Relaxed surfaces of CaB4O7 (Pmn21)

Miller indices refer to the conventional cell with roughly a = 10.6 Å, b = 4.4 Å, c = 4.2 Å. A slab's termination, or an adsorbate's site, needn't be the most stable one. Unless it was free, the lattice is the bulk crystal's, which may come from another functional.

A (010) slab (16 B, 4 Ca and 28 O atoms), relaxed in r2SCAN with the first 24 atoms held:
48
Lattice="4.1916 0 0 0 10.5828 0 0 0 22.557" pbc="T T F"
O 1.828 1.459 9.74
O 1.828 9.124 9.74
B 0.055 4.016 9.851
B 0.055 6.567 9.851
O 1.482 3.877 10.068
O 1.482 6.705 10.068
O 3.786 5.291 10.331
Ca 0.027 0 10.425
B 2.054 2.653 10.5
B 2.054 7.93 10.5
O 3.56 2.91 10.68
O 3.56 7.673 10.68
O 1.464 2.382 11.877
O 1.464 8.201 11.877
B 4.15 2.638 12.057
Ca 2.123 5.291 12.132
B 4.15 7.944 12.057
O 1.69 0 12.226
O 3.578 1.414 12.489
O 3.578 9.169 12.489
B 2.151 1.276 12.706
B 2.151 9.307 12.706
O 3.923 3.833 12.817
O 3.923 6.75 12.817
O 1.462 2.453 7.572
O 1.462 8.13 7.572
O 1.726 0 7.849
B 0.17 2.54 7.957
B 0.17 8.043 7.957
O 3.578 1.476 8.092
O 3.578 9.107 8.092
B 2.15 1.283 8.237
Ca 2.084 5.291 8.234
B 2.15 9.3 8.237
O 3.945 3.854 8.417
O 3.945 6.729 8.417
O 1.849 1.438 14.14
O 1.849 9.145 14.14
Ca 4.18 0 14.323
B 0.054 4.008 14.32
B 0.054 6.575 14.32
O 1.482 3.815 14.465
O 1.482 6.767 14.465
B 2.266 2.752 14.6
B 2.266 7.831 14.6
O 3.822 5.291 14.708
O 3.558 2.839 14.985
O 3.558 7.744 14.985

A (010) slab (16 B, 4 Ca and 28 O atoms), relaxed in r2SCAN with the first 24 atoms held:
48
Lattice="4.1916 0 0 0 10.5828 0 0 0 22.557" pbc="T T F"
O 1.462 2.453 6.322
O 1.462 8.13 6.322
O 1.726 0 6.599
B 0.17 2.54 6.707
B 0.17 8.043 6.707
O 3.578 1.476 6.842
O 3.578 9.107 6.842
B 2.15 1.283 6.987
Ca 2.084 5.291 6.984
B 2.15 9.3 6.987
O 3.945 3.854 7.167
O 3.945 6.729 7.167
O 1.828 1.459 8.49
O 1.828 9.124 8.49
B 0.055 4.016 8.601
B 0.055 6.567 8.601
O 1.482 3.877 8.818
O 1.482 6.705 8.818
O 3.786 5.291 9.081
Ca 0.027 0 9.175
B 2.054 2.653 9.25
B 2.054 7.93 9.25
O 3.56 2.91 9.43
O 3.56 7.673 9.43
O 1.454 2.374 10.655
O 1.454 8.209 10.655
B 4.14 2.669 10.81
B 4.14 7.914 10.81
O 1.608 0 11.081
O 3.541 1.407 11.225
O 3.541 9.176 11.225
Ca 2.144 5.291 11.258
B 2.119 1.294 11.462
B 2.119 9.289 11.462
O 3.952 3.826 11.584
O 3.952 6.757 11.584
O 1.846 1.465 12.928
O 1.846 9.118 12.928
Ca 4.183 0 13.026
B 0.063 3.994 13.091
B 0.063 6.589 13.091
O 1.494 3.835 13.25
O 1.494 6.748 13.25
B 2.271 2.751 13.381
O 3.808 5.291 13.438
B 2.271 7.832 13.381
O 3.566 2.853 13.759
O 3.566 7.73 13.759

A (010) slab with H2O added as an adsorbate (32 B, 8 Ca, 2 H and 57 O atoms), relaxed in r2SCAN with the first 48 atoms held:
99
Lattice="8.3832 0 0 0 10.5828 0 0 0 22.557" pbc="T T F"
O 1.462 2.453 6.322
O 5.653 2.453 6.322
O 1.462 8.13 6.322
O 5.653 8.13 6.322
O 1.726 0 6.599
O 5.918 0 6.599
B 0.17 2.54 6.707
B 4.361 2.54 6.707
B 0.17 8.043 6.707
B 4.361 8.043 6.707
O 3.578 1.476 6.842
O 7.769 1.476 6.842
O 3.578 9.107 6.842
O 7.769 9.107 6.842
B 2.15 1.283 6.987
B 6.341 1.283 6.987
Ca 2.084 5.291 6.984
Ca 6.276 5.291 6.984
B 2.15 9.3 6.987
B 6.341 9.3 6.987
O 3.945 3.854 7.167
O 8.136 3.854 7.167
O 3.945 6.729 7.167
O 8.136 6.729 7.167
O 1.828 1.459 8.49
O 6.019 1.459 8.49
O 1.828 9.124 8.49
O 6.019 9.124 8.49
B 0.055 4.016 8.601
B 4.247 4.016 8.601
B 0.055 6.567 8.601
B 4.247 6.567 8.601
O 1.482 3.877 8.818
O 5.673 3.877 8.818
O 1.482 6.705 8.818
O 5.673 6.705 8.818
O 3.786 5.291 9.081
O 7.977 5.291 9.081
Ca 0.027 0 9.175
Ca 4.219 0 9.175
B 2.054 2.653 9.25
B 6.246 2.653 9.25
B 2.054 7.93 9.25
B 6.246 7.93 9.25
O 3.56 2.91 9.43
O 7.752 2.91 9.43
O 3.56 7.673 9.43
O 7.752 7.673 9.43
O 1.451 2.377 10.654
O 5.647 2.377 10.655
O 1.456 8.207 10.653
O 5.647 8.209 10.652
B 4.138 2.667 10.809
B 8.331 2.661 10.82
B 4.144 7.917 10.809
B 8.332 7.915 10.807
O 5.803 0.005 11.089
O 1.616 10.58 11.069
O 3.54 1.409 11.223
O 7.738 1.404 11.236
Ca 2.148 5.303 11.243
Ca 6.333 5.296 11.226
O 3.549 9.178 11.217
O 7.733 9.171 11.224
B 2.112 1.291 11.462
B 6.32 1.298 11.468
B 2.125 9.293 11.454
B 6.312 9.291 11.462
O 3.942 3.829 11.578
O 8.129 3.817 11.604
O 3.957 6.76 11.584
O 8.147 6.754 11.578
O 1.837 1.466 12.915
O 6.035 1.49 12.928
O 1.867 9.114 12.919
O 6.028 9.113 12.922
Ca 4.182 0.012 13.02
B 0.058 4.017 13.098
B 4.237 4 13.079
B 0.066 6.602 13.08
B 4.255 6.589 13.092
Ca 8.376 10.48 13.109
O 5.67 3.856 13.24
O 1.498 6.754 13.243
O 1.481 3.83 13.272
O 5.688 6.743 13.255
B 2.262 2.743 13.375
B 6.437 2.773 13.378
O 3.792 5.295 13.434
O 8.002 5.311 13.443
B 2.283 7.832 13.376
B 6.459 7.832 13.375
O 7.76 7.745 13.745
O 3.56 2.855 13.753
O 7.724 2.909 13.817
O 3.573 7.724 13.768
H 8.158 1.768 14.969
O 8.323 0.834 15.259
H 8.283 0.788 16.215

A (010) slab with NH3 added as an adsorbate (32 B, 8 Ca, 3 H, 1 N and 56 O atoms), relaxed in r2SCAN with the first 48 atoms held:
100
Lattice="8.3832 0 0 0 10.5828 0 0 0 22.557" pbc="T T F"
O 1.462 2.453 6.322
O 5.653 2.453 6.322
O 1.462 8.13 6.322
O 5.653 8.13 6.322
O 1.726 0 6.599
O 5.918 0 6.599
B 0.17 2.54 6.707
B 4.361 2.54 6.707
B 0.17 8.043 6.707
B 4.361 8.043 6.707
O 3.578 1.476 6.842
O 7.769 1.476 6.842
O 3.578 9.107 6.842
O 7.769 9.107 6.842
B 2.15 1.283 6.987
B 6.341 1.283 6.987
Ca 2.084 5.291 6.984
Ca 6.276 5.291 6.984
B 2.15 9.3 6.987
B 6.341 9.3 6.987
O 3.945 3.854 7.167
O 8.136 3.854 7.167
O 3.945 6.729 7.167
O 8.136 6.729 7.167
O 1.828 1.459 8.49
O 6.019 1.459 8.49
O 1.828 9.124 8.49
O 6.019 9.124 8.49
B 0.055 4.016 8.601
B 4.247 4.016 8.601
B 0.055 6.567 8.601
B 4.247 6.567 8.601
O 1.482 3.877 8.818
O 5.673 3.877 8.818
O 1.482 6.705 8.818
O 5.673 6.705 8.818
O 3.786 5.291 9.081
O 7.977 5.291 9.081
Ca 0.027 0 9.175
Ca 4.219 0 9.175
B 2.054 2.653 9.25
B 6.246 2.653 9.25
B 2.054 7.93 9.25
B 6.246 7.93 9.25
O 3.56 2.91 9.43
O 7.752 2.91 9.43
O 3.56 7.673 9.43
O 7.752 7.673 9.43
O 1.452 2.377 10.655
O 5.646 2.377 10.655
O 1.455 8.209 10.653
O 5.646 8.208 10.653
B 4.139 2.669 10.81
B 8.33 2.666 10.816
B 4.142 7.916 10.809
B 8.331 7.916 10.81
O 1.614 0 11.072
O 5.802 0.003 11.087
O 3.541 1.409 11.222
O 7.735 1.409 11.233
Ca 2.144 5.298 11.245
Ca 6.336 5.296 11.236
O 3.545 9.178 11.217
O 7.733 9.172 11.224
B 2.114 1.292 11.462
B 6.317 1.297 11.467
B 2.12 9.293 11.457
B 6.314 9.29 11.463
O 3.944 3.827 11.584
O 8.137 3.826 11.591
O 3.951 6.76 11.586
O 8.146 6.756 11.582
O 1.847 1.468 12.923
O 6.033 1.482 12.93
O 1.861 9.117 12.921
O 6.031 9.113 12.925
Ca 4.184 0.001 13
B 0.058 4.007 13.091
B 4.245 4 13.086
B 0.064 6.597 13.086
B 4.253 6.59 13.092
Ca 8.371 10.538 13.096
O 5.677 3.849 13.245
O 1.496 6.754 13.249
O 1.488 3.835 13.257
O 5.686 6.744 13.252
B 2.269 2.75 13.374
B 6.453 2.767 13.376
O 3.799 5.295 13.44
O 8.002 5.303 13.443
B 2.278 7.835 13.377
B 6.461 7.831 13.377
O 3.562 2.859 13.765
O 7.742 2.885 13.784
O 3.57 7.728 13.769
O 7.757 7.734 13.756
H 8.184 1.575 15.382
N 8.339 0.575 15.522
H 0.821 0.478 16.04
H 7.61 0.234 16.137

A (010) slab (32 B, 8 Ca and 56 O atoms), relaxed in HSE06+D4 with the first 48 atoms held:
96
Lattice="8.3832 0 0 0 10.5828 0 0 0 22.557" pbc="T T F"
O 1.462 2.453 6.322
O 5.653 2.453 6.322
O 1.462 8.13 6.322
O 5.653 8.13 6.322
O 1.726 0 6.599
O 5.918 0 6.599
B 0.17 2.54 6.707
B 4.361 2.54 6.707
B 0.17 8.043 6.707
B 4.361 8.043 6.707
O 3.578 1.476 6.842
O 7.769 1.476 6.842
O 3.578 9.107 6.842
O 7.769 9.107 6.842
B 2.15 1.283 6.987
B 6.341 1.283 6.987
Ca 2.084 5.291 6.984
Ca 6.276 5.291 6.984
B 2.15 9.3 6.987
B 6.341 9.3 6.987
O 3.945 3.854 7.167
O 8.136 3.854 7.167
O 3.945 6.729 7.167
O 8.136 6.729 7.167
O 1.828 1.459 8.49
O 6.019 1.459 8.49
O 1.828 9.124 8.49
O 6.019 9.124 8.49
B 0.055 4.016 8.601
B 4.247 4.016 8.601
B 0.055 6.567 8.601
B 4.247 6.567 8.601
O 1.482 3.877 8.818
O 5.673 3.877 8.818
O 1.482 6.705 8.818
O 5.673 6.705 8.818
O 3.786 5.291 9.081
O 7.977 5.291 9.081
Ca 0.027 0 9.175
Ca 4.219 0 9.175
B 2.054 2.653 9.25
B 6.246 2.653 9.25
B 2.054 7.93 9.25
B 6.246 7.93 9.25
O 3.56 2.91 9.43
O 7.752 2.91 9.43
O 3.56 7.673 9.43
O 7.752 7.673 9.43
O 1.452 2.367 10.641
O 5.643 2.367 10.641
O 1.452 8.216 10.641
O 5.643 8.216 10.641
B 4.142 2.664 10.793
B 8.334 2.664 10.793
B 4.142 7.919 10.793
B 8.334 7.919 10.793
O 1.614 0 11.071
O 5.805 0 11.071
O 3.54 1.406 11.206
O 7.732 1.406 11.206
O 3.54 9.176 11.206
O 7.732 9.176 11.206
Ca 2.167 5.291 11.269
Ca 6.358 5.291 11.269
B 2.121 1.295 11.446
B 6.312 1.295 11.446
B 2.121 9.288 11.446
B 6.312 9.288 11.446
O 3.957 3.818 11.566
O 8.148 3.818 11.566
O 3.957 6.765 11.566
O 8.148 6.765 11.566
O 1.852 1.469 12.903
O 6.043 1.469 12.903
O 1.852 9.113 12.903
O 6.043 9.113 12.903
Ca 0.002 0 12.99
Ca 4.194 0 12.99
B 0.063 3.99 13.054
B 4.254 3.99 13.054
B 0.063 6.593 13.054
B 4.254 6.593 13.054
O 1.492 3.832 13.221
O 5.684 3.832 13.221
O 1.492 6.751 13.221
O 5.684 6.751 13.221
B 2.272 2.754 13.351
B 6.464 2.754 13.351
O 3.812 5.291 13.395
O 8.003 5.291 13.395
B 2.272 7.829 13.351
B 6.464 7.829 13.351
O 3.564 2.861 13.73
O 7.756 2.861 13.73
O 3.564 7.722 13.73
O 7.756 7.722 13.73

A (010) slab with H2O added as an adsorbate (32 B, 8 Ca, 2 H and 57 O atoms), relaxed in HSE06+D4 with the first 48 atoms held:
99
Lattice="8.3832 0 0 0 10.5828 0 0 0 22.557" pbc="T T F"
O 1.462 2.453 6.322
O 5.653 2.453 6.322
O 1.462 8.13 6.322
O 5.653 8.13 6.322
O 1.726 0 6.599
O 5.918 0 6.599
B 0.17 2.54 6.707
B 4.361 2.54 6.707
B 0.17 8.043 6.707
B 4.361 8.043 6.707
O 3.578 1.476 6.842
O 7.769 1.476 6.842
O 3.578 9.107 6.842
O 7.769 9.107 6.842
B 2.15 1.283 6.987
B 6.341 1.283 6.987
Ca 2.084 5.291 6.984
Ca 6.276 5.291 6.984
B 2.15 9.3 6.987
B 6.341 9.3 6.987
O 3.945 3.854 7.167
O 8.136 3.854 7.167
O 3.945 6.729 7.167
O 8.136 6.729 7.167
O 1.828 1.459 8.49
O 6.019 1.459 8.49
O 1.828 9.124 8.49
O 6.019 9.124 8.49
B 0.055 4.016 8.601
B 4.247 4.016 8.601
B 0.055 6.567 8.601
B 4.247 6.567 8.601
O 1.482 3.877 8.818
O 5.673 3.877 8.818
O 1.482 6.705 8.818
O 5.673 6.705 8.818
O 3.786 5.291 9.081
O 7.977 5.291 9.081
Ca 0.027 0 9.175
Ca 4.219 0 9.175
B 2.054 2.653 9.25
B 6.246 2.653 9.25
B 2.054 7.93 9.25
B 6.246 7.93 9.25
O 3.56 2.91 9.43
O 7.752 2.91 9.43
O 3.56 7.673 9.43
O 7.752 7.673 9.43
O 1.449 2.37 10.641
O 5.645 2.37 10.64
O 1.455 8.214 10.639
O 5.645 8.216 10.638
B 4.141 2.661 10.792
B 8.332 2.655 10.802
B 4.146 7.923 10.791
B 8.335 7.921 10.79
O 5.808 0.004 11.077
O 1.62 10.58 11.059
O 3.54 1.407 11.203
O 7.737 1.403 11.217
Ca 6.356 5.298 11.237
O 3.548 9.18 11.197
O 7.732 9.172 11.204
Ca 2.171 5.302 11.255
B 2.115 1.291 11.445
B 2.128 9.292 11.437
B 6.315 9.291 11.444
B 6.322 1.298 11.45
O 3.947 3.82 11.561
O 8.133 3.808 11.586
O 3.961 6.77 11.567
O 8.154 6.763 11.561
O 1.847 1.47 12.891
O 6.038 1.497 12.901
O 1.875 9.11 12.895
O 6.035 9.11 12.898
Ca 4.195 0.012 12.985
B 4.238 3.997 13.044
B 0.068 6.605 13.046
B 0.059 4.012 13.062
B 4.256 6.593 13.056
Ca 0.008 10.476 13.075
O 1.479 3.826 13.243
O 5.668 3.855 13.214
O 5.687 6.746 13.226
O 1.497 6.757 13.218
B 2.265 2.746 13.346
B 6.438 2.777 13.347
B 2.286 7.829 13.347
B 6.461 7.83 13.345
O 3.796 5.296 13.39
O 8.008 5.31 13.4
O 3.558 2.865 13.726
O 3.572 7.717 13.74
O 7.759 7.737 13.716
O 7.721 2.917 13.786
H 8.144 1.775 14.934
O 8.309 0.84 15.214
H 8.236 0.774 16.164

A (010) slab with NH3 added as an adsorbate (32 B, 8 Ca, 3 H, 1 N and 56 O atoms), relaxed in HSE06+D4 with the first 48 atoms held:
100
Lattice="8.3832 0 0 0 10.5828 0 0 0 22.557" pbc="T T F"
O 1.462 2.453 6.322
O 5.653 2.453 6.322
O 1.462 8.13 6.322
O 5.653 8.13 6.322
O 1.726 0 6.599
O 5.918 0 6.599
B 0.17 2.54 6.707
B 4.361 2.54 6.707
B 0.17 8.043 6.707
B 4.361 8.043 6.707
O 3.578 1.476 6.842
O 7.769 1.476 6.842
O 3.578 9.107 6.842
O 7.769 9.107 6.842
B 2.15 1.283 6.987
B 6.341 1.283 6.987
Ca 2.084 5.291 6.984
Ca 6.276 5.291 6.984
B 2.15 9.3 6.987
B 6.341 9.3 6.987
O 3.945 3.854 7.167
O 8.136 3.854 7.167
O 3.945 6.729 7.167
O 8.136 6.729 7.167
O 1.828 1.459 8.49
O 6.019 1.459 8.49
O 1.828 9.124 8.49
O 6.019 9.124 8.49
B 0.055 4.016 8.601
B 4.247 4.016 8.601
B 0.055 6.567 8.601
B 4.247 6.567 8.601
O 1.482 3.877 8.818
O 5.673 3.877 8.818
O 1.482 6.705 8.818
O 5.673 6.705 8.818
O 3.786 5.291 9.081
O 7.977 5.291 9.081
Ca 0.027 0 9.175
Ca 4.219 0 9.175
B 2.054 2.653 9.25
B 6.246 2.653 9.25
B 2.054 7.93 9.25
B 6.246 7.93 9.25
O 3.56 2.91 9.43
O 7.752 2.91 9.43
O 3.56 7.673 9.43
O 7.752 7.673 9.43
O 1.45 2.369 10.641
O 5.644 2.37 10.642
O 1.453 8.215 10.64
O 5.644 8.215 10.64
B 4.141 2.663 10.793
B 8.332 2.66 10.798
B 4.144 7.921 10.792
B 8.334 7.922 10.792
O 1.62 -0.001 11.061
O 5.808 0.003 11.076
O 3.54 1.407 11.202
O 7.735 1.407 11.214
Ca 6.359 5.296 11.247
O 3.545 9.179 11.197
O 7.732 9.173 11.204
Ca 2.166 5.298 11.256
B 2.116 1.292 11.444
B 6.32 1.298 11.45
B 2.123 9.292 11.439
B 6.317 9.289 11.445
O 3.948 3.818 11.566
O 8.142 3.817 11.574
O 3.956 6.769 11.569
O 8.152 6.764 11.564
O 1.854 1.471 12.898
O 6.039 1.486 12.904
O 1.869 9.113 12.896
O 6.038 9.109 12.9
Ca 4.196 0.003 12.966
B 0.066 6.6 13.049
B 0.059 4.002 13.057
B 4.245 3.995 13.051
B 4.255 6.594 13.056
Ca 0.002 10.529 13.06
O 1.486 3.831 13.23
O 5.674 3.846 13.217
O 5.684 6.748 13.225
O 1.495 6.757 13.22
B 2.27 2.753 13.344
B 6.454 2.77 13.346
B 2.28 7.831 13.348
B 6.463 7.828 13.347
O 3.803 5.295 13.397
O 8.007 5.303 13.4
O 3.56 2.867 13.736
O 3.568 7.719 13.741
O 7.756 7.727 13.725
O 7.738 2.895 13.757
H 8.16 1.571 15.325
N 8.327 0.575 15.467
H 0.804 0.487 15.994
H 7.595 0.219 16.069
